Relaxed structures from a DFT study of Cu on Ru's site at the coherent twin boundary on (10-12) in Ru (P63/mmc)

They can include metastable forms and reference structures, such as a clean host or a free molecule. Learned potentials proposed many of the starting structures, and made any amorphous part.

A guest at one site (CuRu263), relaxed in r2SCAN:
264
Lattice="8.1128 -6.3332 0 8.1128 6.3332 0 0 0 34.8499" pbc="T T T"
Ru 8.113 5.931 0.439
Ru 2.701 -0.395 0.462
Ru 5.407 -0.401 0.462
Ru 8.113 -0.401 0.461
Ru 10.819 -0.401 0.462
Ru 13.525 -0.395 0.462
Ru 5.404 -4.149 0.981
Cu 8.113 -4.148 0.978
Ru 10.821 -4.149 0.981
Ru 5.39 2.187 0.979
Ru 8.113 2.183 0.98
Ru 10.836 2.187 0.979
Ru 4.057 -2.137 2.016
Ru 6.768 -2.13 2.036
Ru 9.458 -2.13 2.036
Ru 12.169 -2.137 2.016
Ru 6.76 4.189 2.017
Ru 9.465 4.189 2.017
Ru 1.356 0.452 2.56
Ru 4.056 0.453 2.557
Ru 6.759 0.456 2.557
Ru 9.466 0.456 2.557
Ru 12.17 0.453 2.557
Ru 14.87 0.452 2.56
Ru 5.411 -3.86 3.613
Ru 10.814 -3.86 3.613
Ru 8.113 -3.84 3.622
Ru 5.409 2.478 3.615
Ru 8.113 2.465 3.61
Ru 10.817 2.478 3.615
Ru 2.694 -1.257 4.095
Ru 5.405 -1.269 4.11
Ru 8.113 -1.275 4.102
Ru 10.821 -1.269 4.11
Ru 13.532 -1.257 4.095
Ru 8.113 5.062 4.109
Ru 1.351 0.72 5.191
Ru 4.056 0.72 5.19
Ru 6.759 0.719 5.189
Ru 9.467 0.719 5.189
Ru 12.17 0.72 5.19
Ru 14.874 0.72 5.191
Ru 4.061 -3.035 5.716
Ru 6.762 -3.034 5.72
Ru 9.464 -3.034 5.72
Ru 12.165 -3.035 5.716
Ru 6.763 3.301 5.722
Ru 9.462 3.301 5.722
Ru 2.705 -1.036 6.682
Ru 5.41 -1.042 6.683
Ru 8.113 -1.033 6.688
Ru 10.816 -1.042 6.683
Ru 13.521 -1.036 6.682
Ru 8.113 5.296 6.688
Ru 8.113 -4.639 7.329
Ru 2.705 1.697 7.33
Ru 5.409 1.703 7.332
Ru 8.113 1.689 7.322
Ru 10.816 1.703 7.332
Ru 13.52 1.697 7.33
Ru 4.057 -2.748 8.641
Ru 6.76 -2.745 8.643
Ru 9.465 -2.745 8.643
Ru 12.169 -2.748 8.641
Ru 1.351 -0.158 8.636
Ru 4.059 -0.159 8.635
Ru 6.756 -0.156 8.638
Ru 9.47 -0.156 8.638
Ru 12.167 -0.159 8.635
Ru 14.875 -0.158 8.636
Ru 6.761 3.587 8.644
Ru 9.465 3.587 8.644
Ru 8.113 -4.64 9.949
Ru 2.704 1.691 9.949
Ru 5.408 1.694 9.948
Ru 10.818 1.694 9.948
Ru 13.522 1.691 9.949
Ru 8.113 1.688 9.952
Ru 2.705 -1.034 10.587
Ru 5.409 -1.033 10.589
Ru 8.113 -1.031 10.586
Ru 10.817 -1.033 10.589
Ru 13.521 -1.034 10.587
Ru 8.113 5.3 10.588
Ru 4.057 -3.032 11.558
Ru 6.761 -3.031 11.557
Ru 9.465 -3.031 11.557
Ru 12.169 -3.032 11.558
Ru 6.761 3.302 11.557
Ru 9.465 3.302 11.557
Ru 1.352 0.72 12.09
Ru 4.056 0.72 12.09
Ru 6.76 0.721 12.09
Ru 9.465 0.721 12.09
Ru 12.169 0.72 12.09
Ru 14.873 0.72 12.09
Ru 2.704 -1.27 13.167
Ru 5.409 -1.27 13.168
Ru 8.113 -1.27 13.168
Ru 10.817 -1.27 13.168
Ru 13.521 -1.27 13.167
Ru 8.113 5.063 13.168
Ru 5.409 -3.86 13.663
Ru 8.113 -3.859 13.662
Ru 10.817 -3.86 13.663
Ru 5.408 2.474 13.663
Ru 8.113 2.474 13.663
Ru 10.817 2.474 13.663
Ru 1.352 0.456 14.72
Ru 4.056 0.455 14.721
Ru 6.761 0.455 14.721
Ru 9.465 0.455 14.721
Ru 12.169 0.455 14.721
Ru 14.874 0.456 14.72
Ru 4.056 -2.138 15.261
Ru 6.761 -2.138 15.262
Ru 9.465 -2.138 15.262
Ru 12.169 -2.138 15.261
Ru 6.761 4.196 15.261
Ru 9.465 4.196 15.261
Ru 5.409 -4.146 16.298
Ru 8.113 -4.146 16.299
Ru 10.817 -4.146 16.298
Ru 5.409 2.187 16.299
Ru 8.113 2.187 16.299
Ru 10.817 2.187 16.299
Ru 2.704 -0.397 16.818
Ru 5.408 -0.397 16.818
Ru 8.113 -0.397 16.818
Ru 10.817 -0.397 16.818
Ru 13.522 -0.397 16.818
Ru 8.113 5.937 16.818
Ru 4.056 -2.417 17.885
Ru 6.761 -2.417 17.885
Ru 9.465 -2.417 17.885
Ru 12.169 -2.417 17.885
Ru 6.761 3.916 17.885
Ru 9.465 3.916 17.885
Ru 6.761 -5.001 18.404
Ru 9.465 -5.001 18.404
Ru 4.056 1.332 18.404
Ru 6.761 1.332 18.404
Ru 9.465 1.332 18.404
Ru 12.169 1.332 18.404
Ru 2.704 -0.676 19.442
Ru 5.409 -0.676 19.442
Ru 8.113 -0.676 19.442
Ru 10.817 -0.676 19.442
Ru 13.521 -0.676 19.442
Ru 8.113 5.657 19.442
Ru 5.408 -3.269 19.983
Ru 8.113 -3.269 19.983
Ru 10.817 -3.269 19.983
Ru 5.408 3.064 19.983
Ru 8.113 3.064 19.982
Ru 10.817 3.064 19.983
Ru 1.352 1.045 21.04
Ru 4.056 1.045 21.04
Ru 6.761 1.045 21.04
Ru 9.465 1.045 21.04
Ru 12.169 1.045 21.04
Ru 14.874 1.045 21.04
Ru 4.056 -1.544 21.535
Ru 6.761 -1.544 21.535
Ru 9.465 -1.544 21.535
Ru 12.169 -1.544 21.535
Ru 6.761 4.789 21.535
Ru 9.465 4.789 21.535
Ru 5.409 -3.534 22.614
Ru 8.113 -3.534 22.614
Ru 10.817 -3.534 22.614
Ru 5.408 2.8 22.614
Ru 8.113 2.799 22.614
Ru 10.817 2.8 22.614
Ru 8.113 -6.115 23.145
Ru 2.705 0.219 23.145
Ru 5.409 0.218 23.145
Ru 8.113 0.218 23.143
Ru 10.817 0.218 23.145
Ru 13.521 0.219 23.145
Ru 4.057 -1.78 24.114
Ru 6.76 -1.78 24.114
Ru 9.465 -1.78 24.114
Ru 12.169 -1.78 24.114
Ru 6.76 4.554 24.114
Ru 9.465 4.554 24.114
Ru 6.761 -4.51 24.757
Ru 9.465 -4.51 24.757
Ru 4.056 1.823 24.757
Ru 6.761 1.822 24.756
Ru 9.464 1.822 24.756
Ru 12.169 1.823 24.757
Ru 5.409 -2.658 26.065
Ru 8.113 -2.656 26.065
Ru 10.817 -2.658 26.065
Ru 2.704 -0.068 26.069
Ru 5.409 -0.068 26.065
Ru 8.113 -0.064 26.074
Ru 10.817 -0.068 26.065
Ru 13.522 -0.068 26.069
Ru 5.409 3.676 26.065
Ru 8.113 3.676 26.064
Ru 10.816 3.676 26.065
Ru 8.113 6.266 26.064
Ru 6.761 -4.51 27.376
Ru 9.465 -4.51 27.376
Ru 4.057 1.824 27.376
Ru 6.761 1.822 27.372
Ru 9.465 1.822 27.372
Ru 12.168 1.824 27.376
Ru 4.057 -1.781 28.016
Ru 6.76 -1.783 28.017
Ru 9.466 -1.783 28.017
Ru 12.169 -1.781 28.016
Ru 6.761 4.548 28.016
Ru 9.464 4.548 28.016
Ru 8.113 -6.112 28.993
Ru 2.703 0.215 28.984
Ru 5.409 0.216 28.987
Ru 8.113 0.215 28.981
Ru 10.817 0.216 28.987
Ru 13.523 0.215 28.984
Ru 5.408 -3.537 29.52
Ru 8.113 -3.534 29.519
Ru 10.818 -3.537 29.52
Ru 5.411 2.796 29.515
Ru 8.113 2.804 29.525
Ru 10.815 2.796 29.515
Ru 4.059 -1.546 30.597
Ru 6.762 -1.547 30.595
Ru 9.464 -1.547 30.595
Ru 12.167 -1.546 30.597
Ru 6.76 4.788 30.596
Ru 9.466 4.788 30.596
Ru 1.356 1.043 31.09
Ru 4.057 1.047 31.09
Ru 6.76 1.04 31.087
Ru 9.465 1.04 31.087
Ru 12.168 1.047 31.09
Ru 14.87 1.043 31.09
Ru 5.407 -3.274 32.148
Ru 10.819 -3.274 32.148
Ru 8.113 3.059 32.148
Ru 8.113 -3.272 32.151
Ru 5.411 3.067 32.153
Ru 10.815 3.067 32.153
Ru 2.707 -0.679 32.685
Ru 5.419 -0.691 32.7
Ru 8.113 -0.677 32.688
Ru 10.807 -0.691 32.7
Ru 13.519 -0.679 32.685
Ru 8.113 5.66 32.692
Ru 6.768 -5.02 33.715
Ru 9.458 -5.02 33.715
Ru 4.061 1.329 33.722
Ru 6.758 1.331 33.729
Ru 9.467 1.331 33.729
Ru 12.165 1.329 33.722
Ru 4.056 -2.416 34.245
Ru 6.76 -2.416 34.242
Ru 9.466 -2.416 34.242
Ru 12.17 -2.416 34.245
Ru 6.763 3.915 34.246
Ru 9.463 3.915 34.246

A guest at one site (CuRu263), relaxed in r2SCAN:
264
Lattice="8.1128 -6.3332 0 8.1128 6.3332 0 0 0 34.8499" pbc="T T T"
Ru 2.724 -0.397 0.461
Ru 5.403 -0.397 0.462
Cu 8.113 -0.401 0.459
Ru 10.823 -0.397 0.462
Ru 13.502 -0.397 0.461
Ru 8.113 5.938 0.46
Ru 5.407 -4.144 0.979
Ru 8.113 -4.144 0.979
Ru 10.819 -4.144 0.979
Ru 5.413 2.183 0.977
Ru 8.113 2.195 0.999
Ru 10.812 2.183 0.977
Ru 4.057 -2.14 2.016
Ru 6.761 -2.141 2.019
Ru 9.465 -2.141 2.019
Ru 12.169 -2.14 2.016
Ru 6.762 4.199 2.017
Ru 9.463 4.199 2.017
Ru 1.355 0.456 2.554
Ru 4.051 0.459 2.561
Ru 6.772 0.475 2.572
Ru 9.454 0.475 2.572
Ru 12.174 0.459 2.561
Ru 14.871 0.456 2.554
Ru 8.113 -3.86 3.616
Ru 5.42 -3.845 3.602
Ru 10.806 -3.845 3.602
Ru 5.407 2.475 3.614
Ru 8.113 2.471 3.608
Ru 10.819 2.475 3.614
Ru 2.702 -1.274 4.104
Ru 5.408 -1.266 4.106
Ru 8.113 -1.27 4.102
Ru 10.817 -1.266 4.106
Ru 13.524 -1.274 4.104
Ru 8.113 5.069 4.108
Ru 1.353 0.723 5.191
Ru 4.056 0.718 5.188
Ru 6.757 0.723 5.189
Ru 9.469 0.723 5.189
Ru 12.17 0.718 5.188
Ru 14.872 0.723 5.191
Ru 4.059 -3.03 5.715
Ru 6.761 -3.028 5.721
Ru 9.465 -3.028 5.721
Ru 12.167 -3.03 5.715
Ru 6.759 3.303 5.718
Ru 9.466 3.303 5.718
Ru 2.702 -1.03 6.689
Ru 5.407 -1.033 6.685
Ru 8.113 -1.03 6.685
Ru 10.818 -1.033 6.685
Ru 13.523 -1.03 6.689
Ru 8.113 5.296 6.684
Ru 8.113 -4.633 7.331
Ru 2.704 1.694 7.326
Ru 5.408 1.699 7.328
Ru 8.113 1.688 7.32
Ru 10.818 1.699 7.328
Ru 13.522 1.694 7.326
Ru 4.057 -2.747 8.644
Ru 6.759 -2.746 8.637
Ru 9.466 -2.746 8.637
Ru 12.169 -2.747 8.644
Ru 1.352 -0.156 8.64
Ru 4.056 -0.158 8.639
Ru 6.759 -0.157 8.638
Ru 9.467 -0.157 8.638
Ru 12.169 -0.158 8.639
Ru 14.874 -0.156 8.64
Ru 6.761 3.59 8.642
Ru 9.465 3.59 8.642
Ru 8.113 -4.636 9.944
Ru 2.704 1.694 9.948
Ru 5.408 1.695 9.946
Ru 8.113 1.694 9.945
Ru 10.817 1.695 9.946
Ru 13.522 1.694 9.948
Ru 2.704 -1.036 10.59
Ru 5.409 -1.035 10.589
Ru 8.113 -1.036 10.588
Ru 10.817 -1.035 10.589
Ru 13.522 -1.036 10.59
Ru 8.113 5.297 10.589
Ru 4.057 -3.033 11.558
Ru 6.76 -3.034 11.559
Ru 9.465 -3.034 11.559
Ru 12.169 -3.033 11.558
Ru 6.761 3.299 11.558
Ru 9.464 3.299 11.558
Ru 1.352 0.719 12.09
Ru 4.057 0.719 12.09
Ru 6.761 0.718 12.09
Ru 9.464 0.718 12.09
Ru 12.169 0.719 12.09
Ru 14.874 0.719 12.09
Ru 2.704 -1.271 13.169
Ru 5.409 -1.271 13.168
Ru 8.113 -1.271 13.168
Ru 10.817 -1.271 13.168
Ru 13.521 -1.271 13.169
Ru 8.113 5.062 13.168
Ru 5.408 -3.861 13.663
Ru 8.113 -3.86 13.663
Ru 10.817 -3.861 13.663
Ru 5.409 2.473 13.663
Ru 8.113 2.473 13.663
Ru 10.817 2.473 13.663
Ru 1.352 0.454 14.721
Ru 4.056 0.454 14.721
Ru 6.761 0.454 14.721
Ru 9.465 0.454 14.721
Ru 12.169 0.454 14.721
Ru 14.874 0.454 14.721
Ru 4.056 -2.139 15.262
Ru 6.761 -2.139 15.262
Ru 9.465 -2.139 15.262
Ru 12.169 -2.139 15.262
Ru 6.761 4.194 15.262
Ru 9.465 4.194 15.262
Ru 5.409 -4.147 16.299
Ru 8.113 -4.147 16.299
Ru 10.817 -4.147 16.299
Ru 5.409 2.186 16.299
Ru 8.113 2.186 16.299
Ru 10.817 2.186 16.299
Ru 2.704 -0.398 16.818
Ru 5.409 -0.398 16.818
Ru 8.113 -0.399 16.818
Ru 10.817 -0.398 16.818
Ru 13.521 -0.398 16.818
Ru 8.113 5.935 16.818
Ru 4.056 -2.419 17.885
Ru 6.761 -2.419 17.885
Ru 9.465 -2.419 17.885
Ru 12.169 -2.419 17.885
Ru 6.761 3.914 17.885
Ru 9.465 3.914 17.885
Ru 6.761 -5.003 18.405
Ru 9.465 -5.003 18.405
Ru 4.056 1.331 18.405
Ru 6.761 1.331 18.405
Ru 9.465 1.331 18.405
Ru 12.169 1.331 18.405
Ru 2.704 -0.678 19.442
Ru 5.409 -0.678 19.442
Ru 8.113 -0.678 19.442
Ru 10.817 -0.678 19.442
Ru 13.521 -0.678 19.442
Ru 8.113 5.656 19.442
Ru 5.408 -3.271 19.983
Ru 8.113 -3.271 19.983
Ru 10.817 -3.271 19.983
Ru 5.409 3.062 19.983
Ru 8.113 3.063 19.983
Ru 10.817 3.062 19.983
Ru 1.352 1.043 21.041
Ru 4.057 1.044 21.041
Ru 6.761 1.043 21.041
Ru 9.465 1.043 21.041
Ru 12.169 1.044 21.041
Ru 14.874 1.043 21.041
Ru 4.056 -1.545 21.535
Ru 6.761 -1.545 21.535
Ru 9.465 -1.545 21.535
Ru 12.169 -1.545 21.535
Ru 6.761 4.788 21.535
Ru 9.465 4.788 21.535
Ru 5.409 -3.536 22.614
Ru 8.113 -3.535 22.613
Ru 10.817 -3.536 22.614
Ru 5.408 2.798 22.614
Ru 8.113 2.799 22.614
Ru 10.817 2.798 22.614
Ru 8.113 -6.117 23.147
Ru 2.704 0.217 23.145
Ru 5.409 0.217 23.146
Ru 8.113 0.217 23.146
Ru 10.817 0.217 23.146
Ru 13.521 0.217 23.145
Ru 4.057 -1.782 24.115
Ru 6.761 -1.782 24.115
Ru 9.465 -1.782 24.115
Ru 12.169 -1.782 24.115
Ru 6.76 4.551 24.114
Ru 9.465 4.551 24.114
Ru 6.76 -4.51 24.756
Ru 9.466 -4.51 24.756
Ru 4.057 1.823 24.756
Ru 6.761 1.822 24.756
Ru 9.465 1.822 24.756
Ru 12.169 1.823 24.756
Ru 5.41 -2.657 26.067
Ru 8.113 -2.658 26.066
Ru 10.816 -2.657 26.067
Ru 2.704 -0.068 26.07
Ru 5.409 -0.068 26.065
Ru 8.113 -0.068 26.067
Ru 10.817 -0.068 26.065
Ru 13.521 -0.068 26.07
Ru 5.408 3.676 26.066
Ru 8.113 3.677 26.066
Ru 10.818 3.676 26.066
Ru 8.113 6.264 26.057
Ru 6.762 -4.515 27.373
Ru 9.464 -4.515 27.373
Ru 4.055 1.824 27.377
Ru 6.76 1.823 27.376
Ru 9.465 1.823 27.376
Ru 12.171 1.824 27.377
Ru 4.056 -1.784 28.018
Ru 6.762 -1.781 28.017
Ru 9.464 -1.781 28.017
Ru 12.169 -1.784 28.018
Ru 6.759 4.549 28.015
Ru 9.466 4.549 28.015
Ru 8.113 -6.114 28.994
Ru 2.702 0.213 28.982
Ru 5.408 0.216 28.987
Ru 8.113 0.219 28.986
Ru 10.818 0.216 28.987
Ru 13.524 0.213 28.982
Ru 5.409 -3.531 29.525
Ru 8.113 -3.536 29.514
Ru 10.817 -3.531 29.525
Ru 5.408 2.797 29.522
Ru 8.113 2.799 29.516
Ru 10.818 2.797 29.522
Ru 4.059 -1.543 30.598
Ru 6.762 -1.546 30.596
Ru 9.464 -1.546 30.596
Ru 12.167 -1.543 30.598
Ru 6.762 4.786 30.593
Ru 9.464 4.786 30.593
Ru 1.355 1.043 31.09
Ru 4.054 1.043 31.088
Ru 6.763 1.044 31.088
Ru 9.463 1.044 31.088
Ru 12.171 1.043 31.088
Ru 14.871 1.043 31.09
Ru 5.406 -3.271 32.148
Ru 10.82 -3.271 32.148
Ru 8.113 3.063 32.149
Ru 8.113 -3.268 32.151
Ru 5.419 3.05 32.158
Ru 10.807 3.05 32.158
Ru 2.704 -0.682 32.687
Ru 5.41 -0.676 32.692
Ru 8.113 -0.698 32.68
Ru 10.815 -0.676 32.692
Ru 13.521 -0.682 32.687
Ru 8.113 5.663 32.691
Ru 6.761 -5.002 33.727
Ru 9.465 -5.002 33.727
Ru 4.056 1.333 33.726
Ru 6.759 1.334 33.724
Ru 9.466 1.334 33.724
Ru 12.17 1.333 33.726
Ru 4.057 -2.419 34.245
Ru 6.769 -2.424 34.227
Ru 9.457 -2.424 34.227
Ru 12.169 -2.419 34.245
Ru 6.76 3.921 34.245
Ru 9.465 3.921 34.245
